Relaxed surfaces of Pd3Pb2Sb (P63/mmc)

Miller indices refer to the conventional cell with roughly a = 4.2 Å, c = 17.0 Å. A slab's termination, or an adsorbate's site, needn't be the most stable one. Unless it was free, the lattice is the bulk crystal's, which may come from another functional.

A (10-10) slab (12 Pb, 18 Pd and 6 Sb atoms), relaxed in r2SCAN:
36
Lattice="4.1384 0 0 0 17.36 0 0 0 23.9773" pbc="T T F"
Pb 0 1.52 7.236
Pb 0 7.16 7.236
Sb 0 13.02 7.446
Pd 2.069 0.06 8.44
Pd 2.069 8.62 8.44
Pd 2.069 2.928 8.526
Pd 2.069 5.752 8.526
Pd 2.069 11.63 8.523
Pd 2.069 14.41 8.523
Sb 0 4.34 9.542
Pb 0 10.096 9.552
Pb 0 15.944 9.552
Pb 2.069 1.447 10.828
Pb 2.069 7.233 10.828
Sb 2.069 13.02 10.811
Pd 0 0 11.989
Pd 0 2.942 11.985
Pd 0 5.738 11.985
Pd 0 8.68 11.989
Pd 0 11.622 11.992
Pd 0 14.418 11.992
Pb 2.069 10.127 13.149
Pb 2.069 15.913 13.149
Sb 2.069 4.34 13.166
Pb 0 1.416 14.425
Pb 0 7.264 14.425
Sb 0 13.02 14.435
Pd 2.069 2.95 15.455
Pd 2.069 5.73 15.455
Pd 2.069 8.74 15.537
Pd 2.069 11.608 15.451
Pd 2.069 14.432 15.451
Pd 2.069 17.3 15.537
Sb 0 4.34 16.531
Pb 0 10.2 16.741
Pb 0 15.84 16.741

A (10-13) slab (32 Pb, 48 Pd and 16 Sb atoms), relaxed in r2SCAN with the first 42 atoms held:
96
Lattice="8.2769 0 0 2.0692 20.4199 0 0 0 26.6606" pbc="T T F"
Pb 4.138 1.098 11.541
Pb 8.277 1.098 11.541
Sb 2.069 7.924 11.553
Sb 6.208 7.924 11.553
Pb 4.138 14.749 11.565
Pb 8.277 14.749 11.565
Pd 4.138 6.108 11.833
Pd 8.277 6.108 11.833
Pd 2.069 12.871 11.807
Pd 6.208 12.871 11.807
Pd 4.138 19.635 11.78
Pd 8.277 19.635 11.78
Pb 4.138 10.994 12.049
Pb 8.277 10.994 12.049
Pb 2.069 4.225 12.072
Pb 6.208 4.225 12.072
Sb 2.069 17.819 12.061
Sb 6.208 17.819 12.061
Pd 2.069 1.718 13.33
Pd 6.208 1.718 13.33
Pd 4.138 8.482 13.304
Pd 8.277 8.482 13.304
Pd 2.069 15.374 13.357
Pd 6.208 15.374 13.357
Sb 4.138 6.037 14.6
Sb 8.277 6.037 14.6
Pb 2.069 12.862 14.611
Pb 6.208 12.862 14.611
Pb 4.138 19.631 14.588
Pb 8.277 19.631 14.588
Pd 2.069 17.748 14.827
Pd 6.208 17.748 14.827
Pd 2.069 4.22 14.88
Pd 6.208 4.22 14.88
Pd 4.138 10.984 14.854
Pd 8.277 10.984 14.854
Pb 4.138 2.338 15.119
Pb 8.277 2.338 15.119
Pb 2.069 9.107 15.096
Pb 6.208 9.107 15.096
Sb 4.138 15.932 15.108
Sb 8.277 15.932 15.108
Pd 6.178 5.763 7.461
Pb 6.082 3.293 8.371
Pb 1.991 16.55 8.427
Pb 6.252 16.685 8.394
Pb 1.916 2.441 8.496
Sb 8.235 9.645 8.508
Sb 4.117 9.867 8.548
Sb 8.126 19.454 8.506
Pb 2.417 12.815 8.681
Pb 5.897 12.854 8.791
Pd 4.145 14.894 8.843
Pd 4.488 1.082 8.886
Pd 7.616 1.196 8.887
Pd 6.106 8.04 8.918
Pd 2.087 8.051 8.891
Pd 8.209 14.765 8.873
Pb 3.955 6.059 8.966
Pb 8.384 6.122 8.968
Sb 4.555 19.68 8.952
Pd 8.308 12.101 9.564
Pd 2.133 19.102 9.721
Pd 3.983 3.596 10.222
Pd 8.315 3.633 10.26
Pd 2.116 10.378 10.323
Pd 6.162 10.384 10.285
Pd 4.218 17.276 10.329
Pd 8.243 17.29 10.35
Pd 2.032 6.567 16.314
Pd 6.279 6.586 16.312
Pd 4.089 13.48 16.345
Pd 8.324 13.473 16.378
Pd 6.248 20.222 16.399
Pd 10.192 20.261 16.439
Pd 4.206 4.765 16.944
Pd 6.188 11.774 17.105
Sb 6.619 4.155 17.705
Pd 4.047 15.82 17.74
Pb 6.338 17.739 17.695
Pb 1.897 17.801 17.698
Pd 3.492 2.245 17.773
Pd 0.35 2.347 17.775
Pd 2.045 8.945 17.822
Pd 6.311 9.106 17.791
Pd 8.309 15.807 17.773
Pb 3.817 10.984 17.93
Pb 8.602 11.019 17.872
Sb 1.912 4.403 18.12
Sb 2.075 13.997 18.112
Pb 6.057 0.974 18.178
Pb 4.233 7.318 18.222
Sb 6.162 14.222 18.163
Pb 1.953 0.15 18.292
Pb 8.254 7.145 18.264
Pd 4.127 18.099 19.195

A (20-21) slab (24 Pb, 36 Pd and 12 Sb atoms), relaxed in r2SCAN with the first 29 atoms held:
72
Lattice="4.1384 0 0 2.0692 34.9045 0 0 0 26.6006" pbc="T T F"
Pd 2.069 28.462 11.224
Pb 2.069 6.56 11.365
Pd 2.069 31.24 11.51
Sb 4.138 21.095 11.664
Pd 2.069 34.168 11.813
Sb 2.069 12.338 11.961
Pd 4.138 2.192 12.115
Pb 4.138 26.873 12.26
Pd 4.138 4.97 12.402
Pb 2.069 18.116 12.558
Pd 4.138 7.898 12.704
Pb 4.138 32.585 12.85
Pd 4.138 10.826 13.006
Pb 2.069 23.828 13.147
Pd 4.138 13.604 13.293
Sb 2.069 3.458 13.447
Pd 4.138 16.532 13.595
Sb 2.069 29.606 13.744
Pd 4.138 19.46 13.897
Pb 2.069 9.236 14.043
Pd 4.138 22.238 14.184
Pb 4.138 0.48 14.34
Pd 4.138 25.166 14.486
Pb 2.069 14.949 14.633
Pd 4.138 28.094 14.789
Pb 4.138 6.192 14.93
Pd 4.138 30.872 15.075
Sb 2.069 20.727 15.229
Pd 4.138 33.8 15.378
Pb 4.138 1.275 7.318
Pb 4.138 6.913 7.797
Pd 4.138 34.61 8.358
Sb 4.138 12.688 8.625
Pd 2.069 2.563 8.717
Pd 2.069 5.371 8.905
Pb 4.138 18.546 9.025
Pd 2.069 8.223 9.155
Pb 2.069 32.944 9.254
Pd 2.069 11.192 9.545
Pb 4.138 24.173 9.634
Sb 4.138 3.871 9.824
Pd 2.069 13.963 9.834
Pd 2.069 16.964 10.057
Sb 4.138 29.949 10.255
Pb 4.138 9.564 10.433
Pd 2.069 19.826 10.436
Pd 2.069 22.61 10.721
Pb 2.069 0.796 10.839
Pb 4.138 15.377 11.03
Pd 2.069 25.51 10.957
Pd 2.069 1.848 15.613
Sb 4.138 11.948 15.595
Pb 2.069 26.446 15.821
Pd 2.069 4.598 15.873
Pd 2.069 7.55 16.219
Pb 4.138 17.669 16.155
Pd 2.069 10.437 16.488
Pb 2.069 32.394 16.477
Pb 4.138 23.444 16.743
Sb 4.138 3.11 16.812
Pd 2.069 13.242 16.767
Pd 2.069 16.095 17.14
Pd 2.069 19.074 17.348
Sb 4.138 28.946 17.345
Pb 4.138 8.858 17.57
Pd 2.069 21.824 17.667
Pd 2.069 24.726 18.042
Pd 2.069 30.284 18.088
Pb 4.138 14.521 18.185
Pd 2.069 27.504 18.367
Sb 4.138 20.331 18.576
Pb 4.138 25.962 19.457

A (11-20) slab (20 Pb, 30 Pd and 10 Sb atoms), relaxed in r2SCAN:
60
Lattice="7.168 0 0 0 17.36 0 0 0 22.6969" pbc="T T F"
Pb 4.805 1.435 7.157
Sb 2.235 4.34 7.162
Pb 4.805 7.245 7.157
Pb 2.363 10.115 7.157
Sb 4.933 13.02 7.162
Pb 2.363 15.925 7.157
Pd 0 0 7.289
Pd 0 8.68 7.289
Pd 0.006 2.919 7.416
Pd 0.006 5.761 7.416
Pd 7.162 11.599 7.416
Pd 7.162 14.441 7.416
Pd 3.529 2.952 9.131
Pd 3.529 5.728 9.131
Pd 3.639 11.632 9.131
Pd 3.639 14.408 9.131
Pd 3.584 0 9.27
Pb 1.206 1.409 9.303
Sb 5.919 4.34 9.253
Pb 1.206 7.271 9.303
Pd 3.584 8.68 9.27
Pb 5.962 10.089 9.303
Sb 1.249 13.02 9.253
Pb 5.962 15.951 9.303
Pd 0 0 11.348
Pb 4.726 1.551 11.348
Pd 0.017 2.957 11.348
Sb 2.434 4.34 11.348
Pd 0.017 5.723 11.348
Pb 4.726 7.129 11.348
Pd 0 8.68 11.348
Pb 2.442 10.231 11.348
Pd 7.151 11.637 11.348
Sb 4.734 13.02 11.348
Pd 7.151 14.403 11.348
Pb 2.442 15.809 11.348
Pd 3.584 0 13.427
Pb 1.206 1.409 13.394
Sb 5.919 4.34 13.444
Pb 1.206 7.271 13.394
Pd 3.584 8.68 13.427
Pb 5.962 10.089 13.394
Sb 1.249 13.02 13.444
Pb 5.962 15.951 13.394
Pd 3.529 2.952 13.566
Pd 3.529 5.728 13.566
Pd 3.639 11.632 13.566
Pd 3.639 14.408 13.566
Pd 0.006 2.919 15.281
Pd 0.006 5.761 15.281
Pd 7.162 11.599 15.281
Pd 7.162 14.441 15.281
Pd 0 0 15.408
Pd 0 8.68 15.408
Pb 4.805 1.435 15.539
Sb 2.235 4.34 15.535
Pb 4.805 7.245 15.539
Pb 2.363 10.115 15.539
Sb 4.933 13.02 15.535
Pb 2.363 15.925 15.539

A (11-22) slab (24 Pb, 36 Pd and 12 Sb atoms), relaxed in r2SCAN:
72
Lattice="7.168 0 0 0 17.8464 0 0 0 27.178" pbc="T T F"
Pb 2.309 15.54 7.277
Pd 0.069 17.102 7.692
Pb 5.035 0.859 8.006
Sb 1.251 12.67 8.139
Sb 2.37 3.689 8.592
Pd 0.376 1.975 8.73
Pd 3.696 13.604 8.889
Pb 6.182 14.926 8.861
Pb 4.693 6.132 9.14
Pd 7.143 4.731 9.171
Pd 3.925 16.495 9.43
Pd 7.049 7.485 9.71
Pb 2.319 8.709 9.744
Pb 1.411 17.636 9.951
Pd 3.439 1.646 10.146
Pd 2.395 11.462 10.156
Pd 7.105 10.269 10.41
Sb 4.916 11.718 10.525
Sb 5.922 2.865 10.595
Pd 0.084 13.083 10.651
Pd 3.615 4.288 10.962
Pb 2.414 14.581 11.112
Pb 1.194 5.693 11.378
Pd 7.043 15.893 11.485
Pd 3.61 7.035 11.643
Pb 4.829 17.536 11.83
Pb 5.962 8.401 12.035
Pd 0.175 1.011 12.154
Pd 3.454 9.818 12.209
Sb 2.452 2.444 12.644
Sb 1.14 11.296 12.612
Pd 3.624 12.526 12.865
Pd 7.122 3.671 12.988
Pb 6.011 13.947 13.115
Pb 4.769 5.156 13.375
Pd 3.648 15.469 13.411
Pd 0.064 6.502 13.767
Pb 1.185 16.815 13.803
Pb 2.427 8.024 14.063
Pd 3.538 0.454 14.19
Pd 0.04 9.445 14.313
Sb 6.036 1.681 14.534
Sb 4.724 10.675 14.567
Pd 3.759 3.114 15.024
Pd 7.038 12.154 14.969
Pb 2.378 13.571 15.144
Pb 1.245 4.435 15.348
Pd 0.026 14.936 15.535
Pd 3.459 6.079 15.693
Pb 4.778 16.278 15.8
Pb 5.998 7.391 16.066
Pd 0.031 17.683 16.216
Pd 3.668 8.889 16.527
Sb 2.338 1.26 16.583
Sb 1.332 10.253 16.653
Pd 3.521 11.702 16.769
Pd 7.023 2.479 17.032
Pd 5.979 10.509 17.022
Pb 4.995 4.336 17.227
Pb 5.903 13.262 17.435
Pd 3.465 14.487 17.468
Pd 0.341 5.476 17.748
Pb 1.109 15.839 18.038
Pd 3.559 17.24 18.007
Pb 2.598 7.046 18.317
Pd 0.112 8.367 18.289
Pd 3.96 2.15 18.448
Sb 5.954 0.436 18.586
Sb 4.835 9.302 19.039
Pb 1.451 3.266 19.172
Pd 3.653 4.869 19.486
Pb 5.893 6.432 19.901

A (21-30) slab (32 Pb, 48 Pd and 16 Sb atoms), relaxed in r2SCAN:
96
Lattice="10.9492 0 0 0 17.36 0 0 0 24.8054" pbc="T T F"
Pb 0.9 1.555 7.302
Pb 0.9 7.125 7.302
Sb 0.92 13.02 7.317
Pd 3.118 0.008 7.813
Pd 3.118 8.672 7.813
Pd 3.05 11.583 7.911
Pd 3.05 14.456 7.911
Pd 3.248 2.921 7.955
Pd 3.248 5.759 7.955
Sb 5.494 4.34 8.064
Pb 5.447 10.133 8.083
Pb 5.447 15.907 8.083
Pb 7.821 1.581 8.452
Pb 7.821 7.099 8.452
Sb 7.961 13.02 8.575
Pd 10.182 0.103 9.024
Pd 10.182 8.577 9.024
Pd 10.284 11.643 9.015
Pd 10.284 14.397 9.015
Pd 10.217 2.95 9.08
Pd 10.217 5.73 9.08
Sb 1.581 4.34 9.426
Pb 1.526 10.044 9.547
Pb 1.526 15.996 9.547
Sb 3.98 13.02 9.905
Pb 3.956 1.35 10.033
Pb 3.956 7.33 10.033
Pd 6.372 0.001 10.316
Pd 6.212 2.95 10.312
Pd 6.212 5.73 10.312
Pd 6.372 8.679 10.316
Pd 6.319 11.63 10.282
Pd 6.319 14.41 10.282
Sb 8.552 4.34 10.735
Pb 8.664 10.182 10.7
Pb 8.664 15.858 10.7
Pb 0.042 1.492 11.293
Pb 0.042 7.188 11.293
Sb 10.945 13.02 11.271
Pd 2.378 2.951 11.749
Pd 2.378 5.729 11.749
Pd 2.363 11.639 11.743
Pd 2.363 14.401 11.743
Pd 2.37 8.692 11.857
Pd 2.37 17.348 11.857
Sb 4.719 4.34 12.229
Pb 4.762 10.182 12.175
Pb 4.762 15.858 12.175
Pb 6.97 1.502 12.63
Pb 6.97 7.178 12.63
Sb 7.013 13.02 12.577
Pd 9.361 0.012 12.948
Pd 9.361 8.668 12.948
Pd 9.368 2.959 13.062
Pd 9.368 5.721 13.062
Pd 9.353 11.631 13.056
Pd 9.353 14.409 13.056
Sb 0.786 4.34 13.534
Pb 0.74 10.172 13.512
Pb 0.74 15.868 13.512
Pb 3.067 1.502 14.105
Pb 3.067 7.178 14.105
Sb 3.18 13.02 14.07
Pd 5.36 -0.001 14.489
Pd 5.413 2.95 14.523
Pd 5.413 5.73 14.523
Pd 5.36 8.681 14.489
Pd 5.519 11.63 14.494
Pd 5.519 14.41 14.494
Pb 7.775 10.03 14.773
Pb 7.775 16.01 14.773
Sb 7.751 4.34 14.901
Pb 10.205 1.364 15.258
Pb 10.205 7.316 15.258
Sb 10.15 13.02 15.38
Pd 1.514 11.63 15.725
Pd 1.514 14.41 15.725
Pd 1.448 2.963 15.79
Pd 1.448 5.717 15.79
Pd 1.55 8.783 15.782
Pd 1.55 17.257 15.782
Sb 3.77 4.34 16.23
Pb 3.911 10.261 16.354
Pb 3.911 15.779 16.354
Pb 6.285 1.453 16.722
Pb 6.285 7.227 16.722
Sb 6.238 13.02 16.741
Pd 8.681 2.903 16.894
Pd 8.681 5.776 16.894
Pd 8.483 11.601 16.851
Pd 8.483 14.439 16.851
Pd 8.614 8.688 16.993
Pd 8.614 17.352 16.993
Sb 10.812 4.34 17.488
Pb 10.831 10.235 17.503
Pb 10.831 15.805 17.503
